Relaxed surfaces of Sb4Pb3O9 (R3)

Miller indices refer to the conventional cell with roughly a = 11.2 Å, c = 9.6 Å. A slab's termination, or an adsorbate's site, needn't be the most stable one. Unless it was free, the lattice is the bulk crystal's, which may come from another functional.

A (3-1-21) slab (36 O, 12 Pb and 16 Sb atoms), relaxed in r2SCAN with the first 22 atoms held:
64
Lattice="7.1289 0 0 2.7947 13.9328 0 0 0 28.5173" pbc="T T F"
O 2.946 3.987 11.887
O 5.448 5.572 12.139
O 5.504 2.482 12.162
O 1.467 6.056 12.768
Pb 8.671 8.244 13.241
O 3.757 8.502 13.175
Sb 2.294 4.362 13.723
O 4.269 11.74 13.976
Pb 5.903 13.27 14.016
Sb 5.557 5.872 14.063
O 3.566 2.553 14.425
Sb 9.325 11.856 14.375
Sb 5.532 2.283 14.473
O 6.235 4.108 14.542
O 3.681 5.524 14.465
Pb 4.718 9.714 14.794
O 7.185 11.813 15.27
O 2.614 10.308 15.545
O 9.688 13.399 15.522
O 5.706 13.883 16.151
Pb 2.987 2.137 16.624
O 5.202 2.395 16.558
O 5.911 10.147 7.225
Pb 7.427 11.755 7.252
Sb 3.732 10.298 7.489
Pb 6.242 8.296 8.286
O 8.798 10.134 8.259
O 4.134 8.74 8.624
O 3.958 11.84 8.665
O 7.229 12.048 9.388
Sb 8.082 10.263 10.114
O 7.106 0.257 10.431
Pb 1.678 5.396 10.642
Sb 4.066 12.194 10.598
O 7.226 3.828 10.653
Sb 5.176 4.014 10.981
O 2.179 8.715 10.956
O 9.28 11.569 10.996
Pb 7.911 13.587 10.971
O 4.722 10.342 11.099
Sb 4.154 8.507 11.166
Pb 0.628 1.931 11.78
O 5.391 5.852 17.141
Sb 6.624 12.144 17.174
Pb 7.026 7.51 17.314
Sb 9.764 13.821 17.45
Sb 3.366 5.925 17.651
O 7.886 13.47 17.849
O 7.995 10.551 17.947
Pb 6.125 3.924 18.015
Sb 2.845 10.253 17.958
O 3.324 12.157 18.163
O 8.214 5.95 18.452
O 3.899 4.366 18.844
O 3.644 7.41 18.839
O 6.727 8.019 19.367
O 2.635 9.813 19.881
Pb 7.568 9.841 20.281
Sb 7.57 6.189 20.361
O 1.653 4.576 20.77
Sb 3.613 7.911 20.758
Sb 3.526 4.237 20.874
O 1.67 7.581 21.078
O 4.104 6.008 21.3

A (3-1-21) slab (36 O, 12 Pb and 16 Sb atoms), relaxed in r2SCAN with the first 35 atoms held:
64
Lattice="7.1289 0 0 2.7947 13.9328 0 0 0 30.5994" pbc="T T F"
O 2.946 3.987 11.887
O 5.448 5.572 12.139
O 5.504 2.482 12.162
O 1.467 6.056 12.768
Pb 8.671 8.244 13.241
O 3.757 8.502 13.175
Sb 2.294 4.362 13.723
O 4.269 11.74 13.976
Pb 5.903 13.27 14.016
Sb 5.557 5.872 14.063
O 3.566 2.553 14.425
Sb 9.325 11.856 14.375
Sb 5.532 2.283 14.473
O 6.235 4.108 14.542
O 3.681 5.524 14.465
Pb 4.718 9.714 14.794
O 7.185 11.813 15.27
O 2.614 10.308 15.545
O 9.688 13.399 15.522
O 5.706 13.883 16.151
Pb 2.987 2.137 16.624
O 5.202 2.395 16.558
Sb 6.533 12.188 17.106
O 5.714 5.634 17.359
Pb 7.348 7.164 17.398
Sb 9.796 13.698 17.446
Sb 3.641 5.75 17.758
O 7.806 10.38 17.808
O 7.921 13.35 17.848
Sb 2.643 10.11 17.856
O 3.346 11.934 17.924
Pb 6.163 3.608 18.177
O 1.501 5.706 18.653
O 4.059 4.202 18.928
O 4.003 7.292 18.905
O 5.107 10.001 6.839
Pb 6.564 11.594 7.611
Sb 3.242 10.428 7.839
Pb 5.762 8.205 7.882
O 4.454 11.9 8.503
O 7.158 9.696 8.832
O 3.863 8.869 8.893
O 2.291 11.193 9.626
O 6.581 12.089 10.021
Sb 7.848 10.463 10.536
Sb 4.62 12.106 10.496
Pb 1.665 5.513 10.644
O 7.213 3.882 10.694
Sb 5.091 4.026 11.002
O 2.085 8.541 11.045
Sb 4.062 8.459 11.099
O 4.745 10.305 11.193
Pb 0.577 2.127 11.85
O 7.118 7.759 19.487
O 2.456 9.778 19.829
Pb 7.431 9.864 20.108
Sb 7.89 6.049 20.461
Sb 3.87 7.892 20.762
O 2.163 4.609 21.384
O 4.615 6.175 21.445
O 2.031 7.315 21.382
Sb 4.158 4.274 21.515
Pb 2.087 5.579 23.447
O 3.847 4.439 23.469

A (10-10) slab (36 O, 12 Pb and 16 Sb atoms), relaxed in r2SCAN with the first 22 atoms held:
64
Lattice="9.5219 0 0 0 11.0562 0 0 0 27.9137" pbc="T T F"
O 5.751 1.649 12.156
O 0.759 3.12 12.302
O 3.933 4.267 12.329
Sb 9.236 0 12.647
O 8.258 9.409 13.012
Pb 2.759 2.549 13.133
O 7.107 3.67 13.309
Pb 9.107 4.675 13.388
Sb 6.422 8.968 13.52
Sb 3.248 5.816 13.593
O 8.258 1.139 13.891
Sb 6.422 1.801 14.018
O 5.084 6.036 14.23
O 5.751 10.656 14.32
Pb 2.759 9.36 14.611
O 2.577 4.279 14.655
O 2.577 7.177 15.348
O 7.107 8.648 15.494
O 0.759 9.795 15.521
Sb 6.062 5.528 15.838
O 5.084 3.881 16.203
Pb 9.107 8.077 16.325
Sb 9.492 6.165 7.51
O 1.89 6.293 7.863
O 9.05 4.557 8.424
Pb 9.112 10.105 8.846
O 8.974 7.459 8.973
O 6.955 9.811 9.161
Sb 2.953 5.801 9.425
O 3.982 8.13 9.475
O 1.994 4.123 9.848
Pb 6.078 7.967 10.045
Sb 0.158 3.565 10.151
Sb 6.278 0.285 10.444
O 0.611 9.276 10.599
O 1.84 6.884 10.741
Sb 9.413 7.317 10.931
O 8.209 0.397 10.955
O 8.96 5.173 11.121
Pb 2.873 9.04 11.055
Pb 5.934 3.872 11.42
O 5.706 9.802 11.531
O 3.945 9.171 16.462
Sb 3.146 3.459 16.618
Pb 5.894 10.162 16.588
Sb 0.2 0.395 16.764
O 5.084 6.661 17.097
Sb 3.253 7.3 17.223
Pb 9.264 4.045 17.344
O 1.982 0.513 17.539
O 2.657 5.159 17.487
O 7.2 4.412 17.931
O 8.995 9.903 17.883
Pb 6.126 2.59 18.035
O 8.976 1.88 18.259
O 3.86 2.95 18.507
Sb 2.796 0.415 19.322
O 0.588 4.062 19.354
Pb 2.705 4.422 19.772
Sb 9.323 9.582 19.882
O 1.718 9.907 19.867
Sb 9.323 2.224 20.211
O 1.755 1.791 20.267
O 8.763 0.232 20.485

A (11-20) slab (18 O, 6 Pb and 8 Sb atoms), relaxed in r2SCAN with the first 14 atoms held:
32
Lattice="7.1289 0 0 -2.8894 8.5261 0 0 0 24.7276" pbc="T T F"
Sb 5.557 4.007 10.189
Sb 2.294 2.487 10.476
O 3.681 3.848 10.696
O 6.235 2.578 11.328
O 3.566 1.105 11.838
Sb 5.532 0.876 11.989
Pb 0.219 6.517 12.738
O -1.415 5.096 13.309
Sb 3.641 5.361 13.629
O 5.202 1.806 13.859
Pb 2.987 1.595 14.021
O 4.003 7.232 14.07
O 1.501 5.677 14.468
O 0.022 7.926 14.456
Pb 1.613 2.289 7.278
O 0.092 0.832 7.937
Sb 5.152 1.097 8.122
O 5.463 2.976 8.524
O 3.839 6.128 8.712
O 2.971 1.458 8.905
Pb 1.781 5.953 8.934
O 1.476 3.717 8.99
Pb -2.359 7.87 9.57
O 5.458 0.164 9.843
Pb -0.828 3.521 14.762
O 4.139 4.38 15.35
Sb 4.061 8.239 15.759
Sb 0.853 6.702 16.083
O 2.183 8.149 16.232
O 4.642 6.781 16.931
O 2.059 5.386 17.181
Sb 3.908 5.007 17.278

A (10-11) slab (18 O, 6 Pb and 8 Sb atoms), relaxed in r2SCAN with the first 14 atoms held:
32
Lattice="7.1289 0 0 -1.4447 6.9809 0 0 0 25.9197" pbc="T T F"
O 2.121 1.972 10.169
Sb 0.849 3.894 10.432
O 0.022 5.839 10.417
O 4.791 3.275 11.024
Sb 4.112 5.05 11.46
O 2.237 4.551 11.644
Pb 1.543 0.543 11.891
O 3.757 0.8 11.958
Pb 4.718 1.076 13.962
O 4.269 3.245 14.228
Sb 2.197 3.153 14.633
O 2.614 1.232 14.906
Pb 5.903 4.564 15.004
O 0.056 2.682 15.395
O 5.772 4.97 7.525
Pb 6.237 2.871 7.684
Sb 3.621 4.919 7.863
O 4.054 3.026 8.145
Pb 0.215 6.385 8.279
O 1.511 4.474 8.612
O 3.981 5.708 9.604
Sb 4.085 1.677 10.156
O 2.511 3.952 16.363
Sb 2.835 0.031 16.968
O 0.847 0.091 17.058
O 5.633 3.985 17.098
Sb 6.507 2.072 17.176
O 3.163 1.621 18.026
Sb 2.486 3.507 18.288
O 1.266 5.589 18.383
O 0.618 2.862 18.455
Pb -0.908 5.457 18.715
